Relaxed structures: amorphous SiO2/HfO2 with an oxide layer of 75% Nb and 25% Ti

Each slab has the added oxide between SiO2 below and HfO2 above. Learned potentials melted, quenched and relaxed it. DFT then relaxed only its middle, for up to 12 steps.

A slab (Hf24Nb6O115Si24Ti2), relaxed in r2SCAN:
171
Lattice="10.5 0 0 0 10.5 0 0 0 30" pbc="T T F"
O 3.287 2.171 5.443
O 3.533 9.895 5.387
O 1.272 0.677 5.476
O 3.229 7.18 5.736
O 9.991 2.781 5.83
Si 2.821 0.724 5.99
O 2.45 4.68 5.953
O 5.011 3.895 6.13
O 9.232 0.253 6.179
Si 0.002 1.269 6.237
O 7.404 2.807 6.286
Si 3.462 3.5 6.349
Si 3.416 8.642 6.417
Si 2.376 6.126 6.647
Si 8.826 3.444 6.757
O 0.836 6.633 6.809
O 8.62 5.064 6.856
Si 6.089 3.212 7.134
O 1.993 8.897 7.213
O 7.237 9.408 7.304
O 4.726 8.61 7.35
Si 8.752 9.887 7.478
O 3.221 0.674 7.596
O 6.768 6.92 7.55
Si 0.744 7.982 7.74
O 9.786 8.64 7.651
O 0.48 1.343 7.796
O 3.233 3.182 7.949
O 5.498 1.942 7.956
Si 7.53 5.58 7.972
Si 6.188 8.374 7.968
O 6.457 4.384 8.185
O 3.021 6.167 8.162
O 9.069 2.975 8.299
Si 3.953 1.817 8.498
O 8.807 0.345 8.797
Si 9.789 1.639 8.857
O 1.177 7.611 9.274
O 8.165 5.686 9.476
O 6.135 8.732 9.521
Si 2.588 6.848 9.61
O 3.785 1.619 10.051
O 3.787 7.795 10.15
O 10.293 1.846 10.345
Si 5.09 8.547 10.742
O 2.312 5.851 10.845
Si 8.209 5.117 10.99
O 9.511 4.188 11.263
O 4.601 9.977 11.309
Si 4.248 1.032 11.482
O 6.901 4.196 11.504
Si 9.762 2.624 11.648
O 5.978 7.682 11.772
O 5.622 1.819 11.882
O 8.263 6.393 11.958
O 8.301 2.066 12.137
Si 6.853 2.761 12.307
O 2.492 3.818 12.345
Si 2.674 5.415 12.361
O 3.019 1.313 12.504
O 0.399 2.386 12.742
O 4.268 5.715 12.685
Si 7.274 7.44 12.694
O 10.389 10.196 13.043
Si 1.986 2.465 13.051
O 8.116 8.722 13.106
O 1.653 6.077 13.459
O 4.98 8.949 13.762
O 6.513 3.15 13.894
Ti 5.349 4.915 13.921
O 6.762 6.562 14.044
Nb 9.408 9.612 14.289
O 4.022 4.064 14.552
O 8.013 0.575 14.651
O 2.01 2.506 14.672
Si 1.501 6.94 14.843
O 0.21 8.001 14.863
O 2.977 7.548 15.076
O 2.881 10.355 15.149
Nb 4.355 8.931 15.33
Nb 6.674 1.526 15.485
O 8.303 7.92 15.589
Si 6.968 6.878 15.737
O 5.476 0.225 15.791
O 5.825 5.44 15.848
O 0.024 10.481 15.863
Ti 3.171 3.061 15.97
O 0.864 6.111 16.135
O 5.784 7.906 16.248
Nb 1.721 0.03 16.545
O 5.007 2.846 16.451
Nb 9.726 7.065 16.693
O 8.039 5.944 16.776
O 7.576 1.915 17.018
O 3.158 4.587 17.039
O 2.532 1.737 17.174
O 2.485 8.928 17.223
Nb 5.128 4.578 17.414
O 9.642 8.472 17.828
O 6.542 3.95 18.54
O 4.66 6.056 18.627
O 9.877 6.184 18.642
O 1.407 0.118 18.808
O 6.731 10.439 18.831
O 9.224 0.167 18.979
Hf 7.98 1.707 19.013
O 4.099 3.408 19.008
O 9.116 3.433 18.997
O 1.512 3.48 19.007
O 7.151 7.075 19.024
O 3.941 0.048 19.062
O 1.947 6.968 19.093
Hf 8.126 5.26 19.154
Hf 2.616 8.908 19.234
Hf 7.999 8.923 19.213
Hf 2.702 1.771 19.314
Hf 2.703 5.124 19.27
Hf 5.406 0.011 20.402
O 6.528 1.858 20.432
Hf 0.268 6.908 20.418
Hf 5.556 6.951 20.432
Hf 0.074 0.064 20.463
Hf 0.071 3.466 20.468
Hf 5.424 3.548 20.527
O 6.623 5.207 20.717
O 4.034 8.516 20.7
O 1.201 8.814 20.657
O 6.522 8.784 20.72
O 1.267 1.717 20.769
O 1.282 5.197 20.785
O 9.231 8.659 20.798
O 9.228 1.747 20.928
O 4.027 1.769 20.942
O 3.995 5.233 20.91
O 9.257 5.281 20.901
O 5.142 3.471 22.554
O 10.394 3.466 22.57
O 5.143 6.973 22.55
O 10.394 6.968 22.571
O 5.141 10.474 22.553
O 10.392 10.464 22.568
O 2.614 6.971 22.747
O 2.614 10.468 22.749
O 2.616 3.471 22.752
O 7.868 3.474 22.759
O 7.87 6.976 22.759
O 7.866 10.478 22.76
Hf 3.733 1.721 23.035
Hf 3.732 5.223 23.034
Hf 3.732 8.721 23.032
Hf 8.984 1.724 23.054
Hf 8.985 5.224 23.055
Hf 8.984 8.727 23.053
Hf 1.153 3.468 24.149
Hf 6.394 3.475 24.142
Hf 1.152 6.969 24.149
Hf 6.394 6.976 24.139
Hf 1.152 10.467 24.148
Hf 6.393 10.476 24.142
O 5.103 1.728 24.51
O 10.362 1.718 24.523
O 5.101 5.228 24.509
O 10.357 5.216 24.528
O 5.102 8.726 24.506
O 10.357 8.724 24.526
O 2.304 1.717 24.567
O 7.544 1.727 24.577
O 2.3 5.222 24.567
O 7.542 5.226 24.572
O 2.301 8.716 24.567
O 7.542 8.727 24.573

A slab (Hf24Nb6O115Si24Ti2), relaxed in r2SCAN:
171
Lattice="10.5 0 0 0 10.5 0 0 0 30" pbc="T T F"
O 6.418 1.572 5.489
O 6.151 4.342 5.515
O 4.098 6.416 5.49
O 1.29 6.825 5.534
O 9.166 7.465 5.634
O 8.534 3.008 5.662
O 7.341 9.453 5.796
O 0.769 2.7 6.061
Si 6.956 3.012 6.058
O 10.021 4.987 6.124
Si 5.498 5.743 6.122
O 6.619 6.899 6.066
O 4.811 10.078 6.054
Si 6.309 0.128 6.248
Si 2.75 7.057 6.229
Si 10.364 6.546 6.264
Si 7.791 7.989 6.349
O 2.642 0.963 6.519
Si 9.867 3.431 6.469
O 2.774 8.665 6.46
Si 3.431 10.082 6.883
Si 2.055 2.389 7.017
O 3.116 3.634 7.037
O 5.06 5.32 7.629
O 2.64 6.227 7.623
O 6.863 2.955 7.691
O 6.517 0.387 7.833
O 10.346 6.828 7.875
O 9.66 3.035 8.044
Si 3.524 4.917 7.982
O 8.091 8.083 7.957
O 3.594 10.123 8.489
O 1.585 2.335 8.575
Si 6.589 1.735 8.719
Si 9.029 7.041 8.796
O 8.13 5.674 8.97
Si 0.085 2.313 9.137
O 5.205 2.023 9.516
O 10.061 0.812 9.604
O 3.647 5.04 9.614
O 7.796 1.816 9.743
O 3.823 7.737 9.931
Si 3.789 9.377 9.95
O 9.399 7.776 10.182
Si 7.289 5.322 10.403
O 6.008 6.353 10.399
O 0.118 3.202 10.479
Si 4.366 6.284 10.454
Si 8.739 0.841 10.593
O 5.185 9.843 10.629
O 6.513 3.91 10.717
O 2.553 9.861 10.869
Si 5.477 2.683 10.982
O 7.789 10.095 10.957
O 8.393 5.416 11.609
Si 6.307 10.385 11.648
O 4.09 3.133 11.694
Si 9.803 8.036 11.725
O 6.111 1.489 11.9
Si 0.071 2.421 11.897
O 0.167 9.402 11.858
O 1.259 1.359 12.044
O 9.179 1.586 11.973
O 3.969 5.939 12.013
Si 1.558 10.248 12.076
O 0.134 6.723 12.214
O 8.514 8.032 12.755
O 0.064 3.663 12.925
Ti 3.89 4.39 12.969
Nb 9.716 5.306 13.119
O 6.325 9.662 13.066
O 2.221 10.021 13.52
O 5.389 3.937 13.951
O 2.487 4.229 14.092
O 8.206 4.471 14.068
Nb 7.242 8.342 14.158
O 5.556 7.522 14.319
O 0.356 5.692 14.608
Nb 6.87 3.714 15.041
O 0.164 9.357 15.011
Si 1.766 5.166 15.251
O 8.086 6.999 15.279
O 7.794 9.722 15.412
Nb 1.818 10.165 15.431
O 2.912 6.287 15.523
O 2.374 1.531 15.575
O 7.243 1.921 15.568
Ti 4.242 7.545 15.658
O 3.252 9.074 15.902
O 6.484 4.915 16.34
Si 7.439 0.529 16.427
O 1.414 4.28 16.58
O 9.117 4.731 16.714
Hf 9.672 9.105 16.748
O 5.347 7.483 17
Nb 7.927 6.167 17.098
O 6.134 0.18 17.249
Nb 2.711 2.516 17.188
O 0.858 10.398 17.183
O 8.814 0.496 17.279
O 0.268 7.525 17.267
O 4.101 3.698 17.46
O 8.076 7.952 17.631
O 3.524 1.245 18.169
Hf 10.437 4.216 18.189
O 1.179 2.536 18.372
O 6.654 5.806 18.71
O 9.176 5.868 18.831
Hf 0.012 0.848 18.935
O 9.241 2.656 18.857
O 4.048 6.049 18.855
O 4.351 9.303 18.916
Hf 5.304 0.682 19.031
O 6.208 2.51 18.995
O 9.784 9.321 19.017
Hf 5.235 4.285 19.141
Hf 5.332 7.589 19.058
Hf 0.154 7.36 19.208
O 1.149 5.429 19.369
O 1.506 0.218 19.994
O 7.02 0.374 20.109
O 1.815 7.831 20.149
O 6.947 7.841 20.273
Hf 7.925 2.499 20.391
Hf 2.831 5.984 20.43
Hf 7.971 5.812 20.5
Hf 8.282 9.388 20.453
Hf 2.976 9.568 20.451
O 6.738 4.227 20.666
O 4.026 4.313 20.733
O 9.393 0.77 20.788
O 4.316 0.541 20.86
O 9.248 4.203 20.902
O 9.42 7.547 20.897
O 4.209 7.591 20.886
O 2.968 2.421 22.524
O 8.217 2.421 22.527
O 2.968 5.923 22.524
O 8.217 5.922 22.527
O 2.968 9.421 22.524
O 8.218 9.42 22.526
O 0.245 2.418 22.727
O 5.497 2.421 22.722
O 0.245 5.918 22.725
O 5.497 5.92 22.721
O 0.246 9.419 22.724
O 5.496 9.421 22.721
Hf 4.385 0.672 23.009
Hf 9.635 0.667 23.011
Hf 4.385 4.171 23.007
Hf 9.633 4.168 23.012
Hf 4.384 7.67 23.007
Hf 9.633 7.668 23.012
Hf 1.721 2.418 24.111
Hf 6.97 2.419 24.112
Hf 1.721 5.917 24.112
Hf 6.97 5.92 24.112
Hf 1.722 9.417 24.111
Hf 6.969 9.42 24.111
O 0.576 0.667 24.537
O 3.018 0.67 24.481
O 5.825 0.671 24.534
O 8.267 0.669 24.484
O 0.576 4.168 24.539
O 3.016 4.17 24.48
O 5.825 4.171 24.535
O 8.266 4.171 24.485
O 0.577 7.668 24.536
O 3.017 7.671 24.483
O 5.826 7.671 24.533
O 8.267 7.67 24.486

A slab (Hf24Nb6O115Si24Ti2), relaxed in r2SCAN:
171
Lattice="10.5 0 0 0 10.5 0 0 0 30" pbc="T T F"
O 5.259 4.156 5.528
O 2.559 4.74 5.458
O 4.433 6.752 5.472
O 10.474 4.151 5.795
Si 4.066 5.213 5.906
O 2.59 8.597 5.905
O 5.955 1.586 6.013
O 5.133 9.379 5.968
O 7.864 3.404 6.206
O 10.284 9.016 6.183
Si 4.122 8.143 6.311
Si 6.244 3.152 6.392
Si 1.242 4.993 6.41
O 0.971 6.608 6.441
O 7.634 10.082 6.469
Si 6.064 0.06 6.626
Si 1.165 8.214 6.612
Si 9.262 3.897 6.87
Si 8.955 9.348 7.108
O 3.843 5.244 7.505
O 9.126 5.378 7.512
O 8.441 7.936 7.682
O 5.896 3.523 7.938
O 4.256 7.725 7.909
O 1.379 4.453 7.961
O 5.434 0.229 8.126
O 9.848 2.943 8.085
O 1.408 8.662 8.146
O 6.817 6.023 8.286
O 9.446 10.3 8.323
Si 8.358 6.497 8.362
Si 3.867 6.323 8.699
Si 6.134 4.733 9
Si 0.545 3.571 9.059
Si 6 0.386 9.613
O 7.497 0.985 9.632
O 2.609 6.847 9.611
Si 1.977 8.357 9.62
O 4.846 5.465 9.702
Si 8.902 0.16 9.826
O 1.713 2.823 9.9
O 8.747 6.368 9.945
O 7.287 4.173 10.002
O 10.094 4.238 10.196
O 3.028 9.461 10.274
O 4.765 1.082 10.443
O 5.739 9.424 10.37
O 10.198 0.843 10.513
Si 8.656 4.852 10.597
O 0.702 8.684 10.574
O 8.44 9.537 10.939
Si 4.363 10.076 10.994
Si 2.186 2.778 11.465
O 3.72 3.202 11.734
Nb 0.788 10.239 11.709
O 1.963 1.207 11.935
O 8.45 4.63 12.193
O 1.334 3.828 12.328
Si 8.531 9.347 12.564
O 4.318 10.06 12.594
O 6.129 3.352 12.857
O 8.816 7.796 12.868
O 1.838 8.934 12.904
O 9.932 10.16 12.949
Si 4.502 3.466 13.132
Si 7.229 4.415 13.32
O 6.835 5.991 13.522
O 7.372 9.937 13.508
O 4.278 4.946 13.726
Si 0.77 4.161 13.803
O 10.45 5.576 13.773
Nb 3.266 9.27 13.947
Nb 8.764 6.357 14.104
O 4.068 2.281 14.168
O 10.377 2.878 14.197
O 4.168 7.739 14.348
O 8.049 4.281 14.743
O 1.941 4.418 14.899
Si 7.346 0.009 15.079
Ti 4.732 6.112 15.085
O 5.986 0.893 15.209
O 8.625 0.983 15.221
O 2.455 10.311 15.258
Si 4.922 2.067 15.552
O 8.841 7.094 15.697
Nb 9.559 2.522 15.912
O 5.47 3.552 15.894
O 6.271 6.381 16.132
O 7.368 9.309 16.142
O 3.545 6.048 16.415
O 10.351 4.308 16.469
Nb 1.536 5.103 16.66
O 4.04 1.513 16.826
O 0.366 1.76 16.908
O 0.755 6.765 16.858
O 7.987 2.838 17.087
Hf 6.796 4.567 17.055
O 3.986 8.984 17.082
Ti 2.843 10.284 17.063
Hf 7.668 7.748 17.373
O 1.987 3.933 18.133
O 8.188 5.689 18.139
O 1.678 9.295 18.187
O 5.441 5.651 18.387
Hf 4.278 7.32 18.428
O 9.246 8.397 18.48
O 6.054 3.274 18.587
O 6.127 8.274 18.565
O 2.493 1.049 18.686
Hf 0.625 7.607 18.718
O 6.046 0.781 18.769
O 9.215 0.858 18.761
O 2.414 6.521 18.799
Hf 4.377 1.969 18.914
Hf 0.593 2.196 19
O 9.396 3.315 19.067
Nb 7.741 2.157 19.151
O 3.963 8.826 19.896
O 3.99 3.579 20.073
Hf 2.361 4.864 20.081
Hf 9.011 5.045 20.065
Hf 5.888 9.754 20.139
Hf 5.753 4.81 20.191
O 0.289 6.1 20.204
Hf 9.281 9.866 20.177
Hf 2.285 10.04 20.174
O 1.017 3.476 20.437
O 0.614 8.808 20.416
O 7.5 3.551 20.495
O 0.605 0.844 20.555
O 4.125 0.816 20.592
O 4.164 6.127 20.604
O 7.416 6.089 20.647
O 7.612 8.945 20.567
O 7.629 0.951 20.66
O 2.308 5.003 22.259
O 5.81 5.004 22.259
O 9.311 5.003 22.258
O 2.31 10.252 22.261
O 5.808 10.253 22.261
O 9.312 10.253 22.261
O 2.31 2.278 22.453
O 5.81 2.279 22.455
O 9.307 2.279 22.453
O 2.309 7.53 22.451
O 5.81 7.53 22.454
O 9.309 7.529 22.453
Hf 0.558 1.163 22.742
Hf 4.059 1.163 22.744
Hf 7.558 1.164 22.744
Hf 0.558 6.414 22.741
Hf 4.059 6.415 22.741
Hf 7.559 6.415 22.742
Hf 2.31 3.749 23.842
Hf 5.81 3.75 23.842
Hf 9.309 3.75 23.842
Hf 2.31 8.999 23.843
Hf 5.81 9 23.844
Hf 9.311 8.999 23.844
O 0.558 5.044 24.215
O 4.058 5.044 24.215
O 7.561 5.043 24.215
O 0.56 10.294 24.218
O 4.059 10.293 24.219
O 7.559 10.292 24.218
O 0.559 2.603 24.265
O 4.059 2.603 24.268
O 7.559 2.602 24.271
O 0.56 7.851 24.267
O 4.058 7.852 24.267
O 7.56 7.851 24.269

A slab (Hf24Nb6O115Si24Ti2), relaxed in r2SCAN:
171
Lattice="10.5 0 0 0 10.5 0 0 0 30" pbc="T T F"
O 8.712 0.802 5.428
O 0.924 1.578 5.543
O 3.571 0.845 5.595
O 3.072 6.178 5.584
O 9.361 3.34 5.67
O 2.744 3.464 5.684
O 6.132 10.405 5.827
O 8.337 8.736 5.87
Si 9.87 1.815 6.008
O 0.664 5.128 5.992
Si 2.43 1.911 6.112
O 8.807 6.131 6.08
O 4.128 8.732 6.054
Si 2.249 4.91 6.233
Si 7.721 10.218 6.172
Si 9.651 4.77 6.414
Si 4.583 10.281 6.353
Si 3.612 7.319 6.641
Si 8.448 7.494 6.91
O 4.711 6.505 7.519
O 9.931 1.533 7.612
O 7.008 7.413 7.604
O 2.51 1.845 7.74
O 2.352 7.602 7.65
O 7.852 10.403 7.785
O 2.392 4.998 7.858
O 4.439 0.126 7.956
O 9.295 4.494 7.987
O 9.434 7.773 8.188
O 7.606 2.42 8.28
O 6.715 4.896 8.368
Si 6.062 6.389 8.379
Si 8.604 1.15 8.465
Si 7.96 3.932 8.739
Si 2.115 6.365 8.689
Si 3.667 1.329 8.758
O 4.771 2.489 9.134
O 0.706 6.577 9.448
Si 9.988 7.605 9.705
O 3.129 6.426 9.932
O 5.918 6.865 9.909
O 9.058 0.843 9.971
O 3.594 0.495 10.178
O 8.221 3.926 10.305
O 10.341 9.069 10.354
Si 4.351 3.015 10.616
O 9.037 6.912 10.828
O 2.756 2.677 10.895
O 4.57 4.551 10.921
Si 9.983 0.011 11.02
O 5.136 9.044 11.149
O 0.872 0.791 11.327
Si 3.507 5.713 11.317
Si 5.613 7.524 11.346
O 5.282 2.118 11.568
Nb 4.759 0.284 11.759
Si 8.721 3.847 11.82
O 10.334 4.003 11.824
Si 2.082 1.626 11.987
O 2.245 5.133 12.111
O 4.407 6.768 12.142
Si 8.353 6.73 12.296
O 6.927 7.482 12.268
O 8.199 2.46 12.45
O 9.092 10.478 12.386
O 8.116 5.144 12.589
O 6.47 0.288 12.683
O 3.171 0.616 12.735
Si 1.118 4.183 12.798
Si 7.926 0.951 13.002
O 1.613 2.665 13.131
O 9.199 7.36 13.531
O 0.736 4.858 14.182
O 7.948 1.104 14.619
Si 8.897 7.4 15.14
O 7.422 6.678 15.32
O 6.384 3.543 15.409
O 2.174 6.726 15.443
O 9.131 8.857 15.774
Ti 6.827 1.784 15.87
Ti 0.714 5.285 15.925
O 9.923 6.51 16.041
O 5.363 0.779 16.133
Nb 6.393 5.303 16.133
O 10.212 3.812 16.408
O 4.699 5.936 16.555
O 3.936 8.715 16.83
Nb 3.036 6.992 16.968
O 10.396 0.749 17.194
Hf 10.312 9.3 17.328
O 2.866 1.032 17.538
O 7.719 1.7 17.456
O 1.903 5.268 17.468
Nb 4.303 10.448 17.506
O 7.228 4.923 17.638
Hf 9.7 2.49 17.658
O 1.513 8.238 17.676
O 6.561 8.633 17.946
O 9.258 8.777 18.849
O 5.453 0.417 19.002
O 0.608 2.902 19.117
O 3.224 6.702 19.149
O 8.566 3.173 19.322
O 3.275 9.875 19.329
O 3.099 3.11 19.413
O 8.527 6.448 19.386
Nb 7.324 8.136 19.423
O 5.968 3.166 19.462
Hf 2.052 4.866 19.547
O 6.029 6.491 19.485
O 0.737 10.129 19.533
Hf 2.086 1.288 19.613
Hf 7.182 1.464 19.649
O 0.682 6.546 19.622
Hf 7.253 4.829 19.768
Hf 1.918 8.335 19.783
O 7.634 10.017 20.05
Hf 9.607 9.894 20.844
Hf 9.982 3.041 20.922
Hf 4.554 3.116 20.889
Nb 9.789 6.537 20.916
Hf 4.609 6.652 20.883
Hf 4.676 10.09 20.874
O 8.847 1.333 20.953
O 3.489 4.947 21.009
O 3.503 1.267 21.067
O 5.973 8.393 21.147
O 8.783 4.845 21.234
O 3.429 8.316 21.208
O 0.892 1.53 21.333
O 0.816 4.699 21.263
O 8.698 8.066 21.304
O 6.01 1.349 21.355
O 5.986 4.812 21.394
O 0.643 8.307 21.375
O 4.856 3.064 22.992
O 10.11 3.082 22.992
O 4.861 6.553 22.998
O 10.113 6.581 22.99
O 4.855 10.076 23.001
O 10.107 10.07 23
O 2.132 3.075 23.194
O 7.384 3.073 23.18
O 2.14 6.576 23.191
O 7.386 6.569 23.181
O 2.134 10.072 23.206
O 7.379 10.074 23.195
Hf 1.021 1.325 23.484
Hf 6.263 1.324 23.482
Hf 1.02 4.827 23.477
Hf 6.264 4.819 23.476
Hf 1.02 8.322 23.489
Hf 6.272 8.319 23.479
Hf 3.604 3.071 24.581
Hf 8.849 3.077 24.572
Hf 3.604 6.567 24.583
Hf 8.854 6.572 24.572
Hf 3.605 10.071 24.59
Hf 8.852 10.075 24.58
O 10.14 1.331 24.946
O 10.141 4.832 24.943
O 4.896 8.315 24.946
O 2.453 1.325 25.014
O 4.894 1.324 24.958
O 7.702 1.33 25.005
O 2.451 4.825 25.01
O 4.894 4.81 24.952
O 7.699 4.824 25.001
O 2.455 8.317 25.02
O 7.705 8.32 25.004
O 10.144 8.323 24.956

A slab (Hf24Nb6O115Si24Ti2), relaxed in r2SCAN:
171
Lattice="10.5 0 0 0 10.5 0 0 0 29" pbc="T T F"
O 4.519 5.859 5.01
O 6.736 7.377 5.149
O 4.384 8.617 5.111
O 4.951 3.143 5.344
O 5.227 0.574 5.546
O 8.844 5.83 5.487
Si 5.155 7.275 5.532
O 8.979 3.137 5.686
O 2.621 10.382 5.798
O 0.638 4.596 5.943
Si 4.517 4.554 6
Si 4.161 9.939 6.018
Si 8.043 7.101 6.083
O 9.036 8.365 6.145
O 8.569 0.456 6.192
Si 9.541 4.578 6.202
O 1.422 2.11 6.253
Si 5.426 1.963 6.361
Si 8.461 1.982 6.708
O 3.075 4.313 6.694
Si 1.598 0.597 6.834
Si 1.624 3.633 6.808
O 6.899 2.22 6.927
Si 9.264 9.726 6.982
O 0.322 10.137 7.027
O 5.689 4.797 7.107
O 5.017 7.252 7.159
O 7.51 6.721 7.581
O 4.508 1.939 7.715
O 4.37 9.854 7.657
O 9.303 4.631 7.836
Si 6.006 6.187 7.88
O 9.339 2.092 8.089
O 2.257 0.732 8.312
O 1.1 3.578 8.361
O 8.564 9.489 8.449
Si 3.866 0.668 8.498
Si 10.008 3.449 8.721
O 5.594 6.117 9.416
Si 8.526 9.696 10.023
O 4.088 0.44 10.101
O 9.866 3.785 10.282
O 3.194 7.021 10.424
O 7.113 10.473 10.394
Si 4.789 6.846 10.599
O 9.873 10.297 10.639
O 5.402 8.317 10.864
O 8.072 8.355 10.883
O 0.998 8.279 11.201
O 1.107 5.715 11.274
Si 6.688 9.158 11.297
O 1.722 0.288 11.401
Si 0.323 4.331 11.477
Si 1.987 7.047 11.52
Si 3.33 0.38 11.551
O 1.41 3.18 11.738
Si 0.515 9.751 11.654
O 4.997 5.869 11.854
O 3.604 1.817 12.255
O 3.706 9.691 12.604
O 9.85 4.513 12.757
O 6.626 9.641 12.829
Si 2.447 2.747 12.874
O 7.374 5.709 12.977
O 2.615 7.236 13.039
Si 5.772 5.846 13.243
O 10.469 9.689 13.173
O 3.061 4.004 13.645
O 1.645 1.931 14.048
O 5.465 4.536 14.108
Nb 8.571 4.728 14.082
O 5.325 7.198 14.119
Nb 3.355 8.6 14.198
O 8.167 7.946 14.304
O 8.389 2.925 14.431
Nb 7.06 9.434 14.646
O 1.754 9.262 14.717
O 8.771 10.367 14.74
Si 10.48 9.656 14.826
Si 4.095 3.962 14.912
O 5 9.888 14.862
O 4.847 2.427 15.085
O 9.661 5.733 15.212
O 0.188 0.503 15.812
O 7.215 5.78 15.8
Hf 8.684 1.629 15.931
Nb 1.545 1.943 15.923
O 3.951 5.296 15.863
Ti 8.588 7.091 15.894
O 6.887 0.501 16.013
O 10.123 8.491 15.982
Nb 4.908 0.894 16.099
Hf 5.345 6.595 16.148
O 3.744 8.043 16.114
O 2.912 3.267 16.157
O 3.069 0.622 16.257
O 10.479 3.017 16.284
O 6.833 8.304 16.326
O 7.162 2.932 16.686
O 4.951 2.044 17.89
O 8.751 7.2 17.859
O 5.099 9.919 17.879
O 9.037 1.825 17.974
O 1.649 2.074 18.047
O 5.206 4.628 18.01
O 1.626 7.359 17.996
O 1.625 9.832 18.021
O 5.228 7.237 18.147
Hf 3.291 8.664 18.141
O 8.629 9.746 18.096
O 1.632 4.588 18.157
Hf 10.439 8.691 18.19
Hf 3.357 3.544 18.269
Nb 6.802 3.58 18.311
O 8.551 4.444 18.271
Hf 10.406 3.463 18.395
Hf 6.855 8.808 18.355
Hf 5.051 0.83 19.54
Hf 1.637 6.109 19.534
Hf 1.646 0.746 19.573
Hf 8.71 0.718 19.576
Ti 5.097 6.045 19.633
Hf 8.635 6.09 19.571
O 3.516 5.044 19.743
O 3.401 10.197 19.732
O 6.877 2.359 19.834
O 10.377 5.009 19.823
O 6.747 5.145 19.821
O 10.424 10.162 19.785
O 6.821 10.328 19.757
O 3.414 7.537 19.919
O 10.361 7.523 19.925
O 10.428 2.239 20.036
O 3.412 2.309 19.964
O 7.05 7.627 19.979
O 1.658 6.425 21.625
O 5.151 6.42 21.63
O 8.65 6.421 21.626
O 1.661 1.168 21.65
O 5.154 1.166 21.651
O 8.648 1.166 21.652
O 1.658 3.695 21.835
O 5.153 3.693 21.846
O 8.654 3.692 21.841
O 5.163 8.949 21.826
O 8.658 8.95 21.824
O 1.66 8.951 21.823
Hf 3.405 2.577 22.137
Hf 6.903 2.579 22.139
Hf 10.406 2.58 22.133
Hf 3.41 7.832 22.105
Hf 6.908 7.831 22.108
Hf 10.409 7.835 22.104
Hf 1.657 5.173 23.214
Hf 5.154 5.173 23.221
Hf 8.655 5.173 23.216
Hf 1.661 10.411 23.228
Hf 5.161 10.411 23.23
Hf 8.658 10.41 23.229
O 3.407 1.205 23.612
O 6.903 1.207 23.613
O 10.408 1.206 23.603
O 3.403 6.465 23.583
O 6.903 6.465 23.584
O 10.405 6.465 23.576
O 3.411 9.261 23.642
O 6.912 9.262 23.647
O 10.41 9.262 23.642
O 3.402 4.022 23.658
O 6.906 4.025 23.656
O 10.408 4.025 23.65
